Relaxed structures: Fd-3m ZrMo2(100) on P63/mcm Hf5Al3N(10-10)

3 cells of ZrMo2(100) on 2 of Hf5Al3N(10-10), with [011] along [0001]; the film is strained by +4.9% and −0.2% in the plane and −2.2% along its normal. The learned potential PET-MAD placed the film on the substrate, for up to three pairs of terminations. DFT then relaxed up to 6 Å on each side of the interface, with the rest of the substrate held and the rest of the film rigid, and the same atoms of each slab alone.

The interface (24 Al, 40 Hf, 42 Mo, 8 N and 21 Zr atoms), relaxed in r2SCAN+rVV10:
135
Lattice="5.6287 0 0 0 16.0622 0 0 0 40.32" pbc="T T F"
Al 1.414 2.462 7.277
Al 4.224 5.57 7.278
Al 1.414 10.493 7.277
Al 4.224 13.601 7.278
Hf 0.001 0 7.857
Hf 2.816 0 7.856
Hf 0.001 8.031 7.857
Hf 2.816 8.031 7.856
Hf 4.223 3.095 8.662
Hf 1.41 4.934 8.664
Hf 4.223 11.126 8.662
Hf 1.41 12.965 8.664
Al 4.221 0.77 10.188
Hf 1.41 2.196 10.17
N 0.001 4.013 10.203
N 2.816 4.015 10.201
Hf 4.225 5.831 10.171
Al 1.408 7.258 10.187
Al 4.221 8.801 10.188
Hf 1.41 10.227 10.17
N 0.001 12.044 10.203
N 2.816 12.046 10.201
Hf 4.225 13.863 10.171
Al 1.408 15.289 10.187
Hf 4.224 3.109 11.775
Hf 1.409 4.923 11.774
Hf 4.224 11.14 11.775
Hf 1.409 12.954 11.774
Hf 0 0 12.506
Hf 2.814 0 12.506
Hf 0 8.031 12.506
Hf 2.814 8.031 12.506
Al 1.407 2.395 12.995
Al 4.221 5.636 12.995
Al 1.407 10.426 12.995
Al 4.221 13.668 12.995
Al 4.221 1.621 14.335
Al 1.407 6.41 14.335
Al 4.221 9.652 14.335
Al 1.407 14.441 14.335
Hf 0 4.016 14.824
Hf 2.814 4.016 14.824
Hf 0 12.047 14.824
Hf 2.814 12.047 14.824
Hf 1.401 8.947 15.54
Hf 4.184 15.136 15.54
Hf 1.351 0.895 15.624
Hf 4.238 7.111 15.62
Hf 4.147 1.801 17.105
Hf 1.415 6.241 17.087
Hf 4.256 9.812 17.108
Al 1.442 11.318 17.117
Al 4.333 12.793 17.122
Hf 1.351 14.232 17.125
N 2.705 0.004 17.202
Al 1.163 3.241 17.192
Al 4.424 4.758 17.243
N 2.813 8.035 17.162
N 5.604 8.044 17.208
N 5.562 16.003 17.188
Hf 1.427 9.027 18.623
Hf 4.061 15.121 18.593
Hf 1.323 0.878 18.881
Hf 4.061 7.171 18.893
Hf 2.696 4.08 19.245
Hf 3.236 11.578 19.313
Hf 0.402 12.353 19.493
Al 4.167 1.587 19.849
Al 1.181 6.506 19.808
Hf 5.488 4.093 20.45
Al 5.057 9.645 20.799
Al 5.543 14.939 20.969
Mo 2.411 13.534 21.239
Mo 2.555 8.268 21.33
Mo 2.607 0.041 21.395
Mo 2.128 10.864 21.49
Mo 2.555 2.669 21.59
Mo 2.722 5.596 21.577
Zr 5.367 6.936 22.256
Zr 5.432 1.433 22.412
Zr 5.116 12.22 22.369
Mo 1.142 4.171 23.261
Mo 4.023 4.168 23.261
Mo 3.831 9.53 23.274
Mo 1.008 9.55 23.272
Mo 1.116 14.839 23.309
Mo 3.903 14.878 23.266
Zr 2.524 6.866 24.143
Zr 2.559 1.483 24.184
Zr 2.428 12.217 24.186
Mo 5.337 0.149 25.115
Mo 5.352 2.842 25.105
Mo 5.346 5.531 25.08
Mo 5.302 8.174 25.086
Mo 5.255 10.861 25.104
Mo 5.295 13.526 25.093
Zr 2.517 4.179 26.026
Zr 2.479 9.525 26.041
Zr 2.508 14.877 26.044
Mo 1.094 1.495 26.934
Mo 3.909 1.494 26.932
Mo 1.094 6.849 26.934
Mo 3.909 6.849 26.932
Mo 1.094 12.203 26.934
Mo 3.909 12.203 26.932
Zr 5.314 4.171 27.854
Zr 5.314 9.525 27.854
Zr 5.314 14.88 27.854
Mo 2.503 0.158 28.794
Mo 2.501 2.825 28.794
Mo 2.503 5.512 28.794
Mo 2.501 8.179 28.794
Mo 2.503 10.866 28.794
Mo 2.501 13.534 28.794
Zr 5.318 1.495 29.693
Zr 5.318 6.849 29.693
Zr 5.318 12.203 29.693
Mo 1.102 4.171 30.615
Mo 3.911 4.17 30.609
Mo 1.102 9.525 30.615
Mo 3.911 9.524 30.609
Mo 1.102 14.879 30.615
Mo 3.911 14.878 30.609
Zr 2.507 1.492 31.51
Zr 2.507 6.846 31.51
Zr 2.507 12.2 31.51
Mo 5.324 0.224 32.323
Mo 5.303 2.748 32.328
Mo 5.324 5.578 32.323
Mo 5.303 8.102 32.328
Mo 5.324 10.932 32.323
Mo 5.303 13.456 32.328
Zr 2.526 4.17 33.078
Zr 2.526 9.525 33.078
Zr 2.526 14.879 33.078

The strained slab of Fd-3m ZrMo2(100) alone (42 Mo and 21 Zr atoms), relaxed in r2SCAN+rVV10:
63
Lattice="5.6287 0 0 0 16.0622 0 0 0 25.6" pbc="T T F"
Mo 2.503 5.71 6.99
Mo 2.502 13.291 6.989
Mo 2.504 7.901 7.101
Mo 2.503 11.097 7.111
Mo 2.506 0.083 7.207
Mo 2.503 2.841 7.205
Zr 5.318 6.803 7.84
Zr 5.317 12.189 7.839
Zr 5.32 1.463 7.876
Mo 1.084 4.136 8.778
Mo 3.922 4.136 8.778
Mo 1.064 9.493 8.753
Mo 3.942 9.492 8.753
Mo 1.085 14.85 8.783
Mo 3.922 14.851 8.782
Zr 2.505 1.464 9.698
Zr 2.504 6.811 9.732
Zr 2.503 12.169 9.734
Mo 5.319 0.143 10.631
Mo 5.318 2.783 10.631
Mo 5.319 5.48 10.595
Mo 5.318 8.142 10.598
Mo 5.318 10.841 10.598
Mo 5.318 13.505 10.597
Zr 2.504 4.139 11.568
Zr 2.504 9.492 11.555
Zr 2.503 14.848 11.568
Mo 1.097 1.462 12.459
Mo 3.912 1.462 12.457
Mo 1.097 6.816 12.459
Mo 3.912 6.816 12.457
Mo 1.097 12.17 12.459
Mo 3.912 12.17 12.457
Zr 5.317 4.139 13.379
Zr 5.317 9.493 13.379
Zr 5.317 14.847 13.379
Mo 2.506 0.125 14.319
Mo 2.504 2.793 14.319
Mo 2.506 5.479 14.319
Mo 2.504 8.147 14.319
Mo 2.506 10.833 14.319
Mo 2.504 13.501 14.319
Zr 5.321 1.462 15.218
Zr 5.321 6.816 15.218
Zr 5.321 12.171 15.218
Mo 1.105 4.138 16.14
Mo 3.914 4.137 16.134
Mo 1.105 9.492 16.14
Mo 3.914 9.491 16.134
Mo 1.105 14.846 16.14
Mo 3.914 14.845 16.134
Zr 2.51 1.459 17.035
Zr 2.51 6.813 17.035
Zr 2.51 12.167 17.035
Mo 5.327 0.191 17.848
Mo 5.327 5.545 17.848
Mo 5.327 10.899 17.848
Mo 5.306 2.716 17.853
Mo 5.306 8.069 17.853
Mo 5.306 13.424 17.853
Zr 2.53 4.138 18.603
Zr 2.53 9.492 18.603
Zr 2.53 14.846 18.603

The interface (24 Al, 40 Hf, 42 Mo, 8 N and 21 Zr atoms), relaxed in r2SCAN+rVV10:
135
Lattice="5.6287 0 0 0 16.0622 0 0 0 40.32" pbc="T T F"
Al 1.414 2.462 7.319
Al 4.224 5.57 7.32
Al 1.414 10.493 7.319
Al 4.224 13.601 7.32
Hf 0.001 0 7.899
Hf 2.816 0 7.898
Hf 0.001 8.031 7.899
Hf 2.816 8.031 7.898
Hf 4.223 3.095 8.704
Hf 1.41 4.934 8.706
Hf 4.223 11.126 8.704
Hf 1.41 12.965 8.706
Al 4.221 0.77 10.23
Hf 1.41 2.196 10.212
N 0.001 4.013 10.245
N 2.816 4.015 10.243
Hf 4.225 5.831 10.213
Al 1.408 7.258 10.229
Al 4.221 8.801 10.23
Hf 1.41 10.227 10.212
N 0.001 12.044 10.245
N 2.816 12.046 10.243
Hf 4.225 13.863 10.213
Al 1.408 15.289 10.229
Hf 4.224 3.109 11.818
Hf 1.409 4.923 11.816
Hf 4.224 11.14 11.818
Hf 1.409 12.954 11.816
Hf 0 0 12.548
Hf 2.814 0 12.548
Hf 0 8.031 12.548
Hf 2.814 8.031 12.548
Al 1.407 2.395 13.037
Al 4.221 5.636 13.037
Al 1.407 10.426 13.037
Al 4.221 13.668 13.037
Al 4.221 1.621 14.377
Al 1.407 6.41 14.377
Al 4.221 9.652 14.377
Al 1.407 14.441 14.377
Hf 0 4.016 14.866
Hf 2.814 4.016 14.866
Hf 0 12.047 14.866
Hf 2.814 12.047 14.866
Hf 1.388 0.917 15.594
Hf 4.239 7.119 15.628
Hf 1.435 8.928 15.632
Hf 4.218 15.159 15.622
Al 4.028 12.844 17.138
Hf 4.19 1.788 17.171
Al 1.252 3.31 17.212
Hf 1.445 6.236 17.188
N 0.069 8.046 17.221
N 2.876 8.072 17.217
Hf 4.294 9.864 17.218
Al 1.611 11.248 17.152
Hf 1.396 14.237 17.213
N 2.809 16.023 17.191
N 5.603 16.046 17.196
Al 4.233 4.733 17.257
Hf 1.433 0.908 18.623
Hf 4.295 7.146 18.716
Hf 1.493 8.979 18.842
Hf 4.269 15.1 18.862
Hf 0.015 12.119 19.059
Hf 2.614 3.887 19.531
Hf 2.842 12.025 19.675
Hf 5.414 4.119 19.848
Al 3.977 1.572 19.917
Al 1.884 6.43 19.899
Al 4.492 9.623 20.206
Al 1.41 14.576 20.221
Zr 0.648 1.408 21.448
Zr 5.558 6.996 21.537
Zr 0.197 12.141 21.649
Mo 3.205 0.012 21.934
Mo 2.874 8.122 21.862
Mo 3.21 5.424 21.979
Mo 3.443 2.846 22.138
Mo 3.119 13.627 22.144
Mo 3.022 10.673 22.256
Zr 0.472 4.168 23.034
Zr 0.257 9.465 23.094
Zr 0.339 14.86 23.09
Mo 4.633 1.455 23.917
Mo 1.727 6.814 23.917
Mo 1.849 1.438 23.958
Mo 4.476 6.779 24
Mo 1.737 12.164 23.977
Mo 4.523 12.156 24.004
Zr 3.103 9.462 24.834
Zr 3.164 14.842 24.84
Zr 3.222 4.12 24.856
Mo 0.359 0.118 25.786
Mo 0.386 2.792 25.79
Mo 0.37 5.448 25.786
Mo 0.328 8.126 25.791
Mo 0.339 10.806 25.809
Mo 0.351 13.505 25.804
Zr 3.172 1.442 26.699
Zr 3.172 6.796 26.699
Zr 3.172 12.15 26.699
Mo 1.765 4.12 27.621
Mo 4.581 4.119 27.619
Mo 1.765 9.474 27.621
Mo 4.581 9.473 27.619
Mo 1.765 14.828 27.621
Mo 4.581 14.827 27.619
Zr 0.359 1.444 28.538
Zr 0.359 6.798 28.538
Zr 0.359 12.152 28.538
Mo 3.173 0.102 29.47
Mo 3.172 2.778 29.467
Mo 3.173 5.456 29.47
Mo 3.172 8.132 29.467
Mo 3.173 10.81 29.47
Mo 3.172 13.486 29.467
Zr 0.37 4.121 30.401
Zr 0.37 9.475 30.401
Zr 0.37 14.829 30.401
Mo 1.783 1.442 31.324
Mo 4.555 1.445 31.308
Mo 1.783 6.796 31.324
Mo 4.555 6.799 31.308
Mo 1.783 12.15 31.324
Mo 4.555 12.153 31.308
Zr 3.206 4.119 32.116
Zr 3.206 9.473 32.116
Zr 3.206 14.827 32.116
Mo 0.329 0.207 33.018
Mo 0.307 2.686 33.02
Mo 0.329 5.561 33.018
Mo 0.307 8.04 33.02
Mo 0.329 10.915 33.018
Mo 0.307 13.394 33.02

The strained slab of Fd-3m ZrMo2(100) alone (42 Mo and 21 Zr atoms), relaxed in r2SCAN+rVV10:
63
Lattice="5.6287 0 0 0 16.0622 0 0 0 25.6" pbc="T T F"
Zr 0.334 1.472 7.045
Zr 0.282 6.816 7.043
Zr 0.315 12.174 7.045
Mo 3.112 5.428 7.843
Mo 3.112 13.559 7.846
Mo 3.11 0.082 7.863
Mo 3.121 2.865 7.852
Mo 3.128 8.196 7.861
Mo 3.106 10.794 7.853
Zr 0.304 4.145 8.661
Zr 0.304 9.496 8.654
Zr 0.31 14.852 8.653
Mo 1.71 1.467 9.505
Mo 4.535 1.468 9.494
Mo 1.701 6.818 9.498
Mo 4.528 6.821 9.503
Mo 1.705 12.175 9.504
Mo 4.533 12.175 9.495
Zr 3.118 4.144 10.461
Zr 3.119 9.498 10.457
Zr 3.121 14.851 10.457
Mo 0.304 0.137 11.364
Mo 0.305 2.795 11.366
Mo 0.303 5.492 11.366
Mo 0.306 8.151 11.365
Mo 0.303 10.846 11.363
Mo 0.305 13.504 11.363
Zr 3.12 1.466 12.283
Zr 3.12 6.82 12.283
Zr 3.12 12.174 12.283
Mo 1.713 4.144 13.204
Mo 4.529 4.144 13.203
Mo 1.713 9.498 13.204
Mo 4.529 9.498 13.203
Mo 1.713 14.852 13.204
Mo 4.529 14.852 13.203
Zr 0.307 1.468 14.121
Zr 0.307 6.822 14.121
Zr 0.307 12.176 14.121
Mo 3.121 0.126 15.054
Mo 3.12 2.802 15.051
Mo 3.121 5.48 15.054
Mo 3.12 8.156 15.051
Mo 3.121 10.834 15.054
Mo 3.12 13.51 15.051
Zr 0.318 4.146 15.984
Zr 0.318 9.5 15.984
Zr 0.318 14.854 15.984
Mo 1.731 1.467 16.908
Mo 4.503 1.469 16.891
Mo 1.731 6.821 16.908
Mo 4.503 6.823 16.891
Mo 1.731 12.175 16.908
Mo 4.503 12.177 16.891
Zr 3.154 4.144 17.699
Zr 3.154 9.498 17.699
Zr 3.154 14.852 17.699
Mo 0.277 0.231 18.601
Mo 0.255 2.71 18.603
Mo 0.277 5.585 18.601
Mo 0.255 8.064 18.603
Mo 0.277 10.939 18.601
Mo 0.255 13.418 18.603
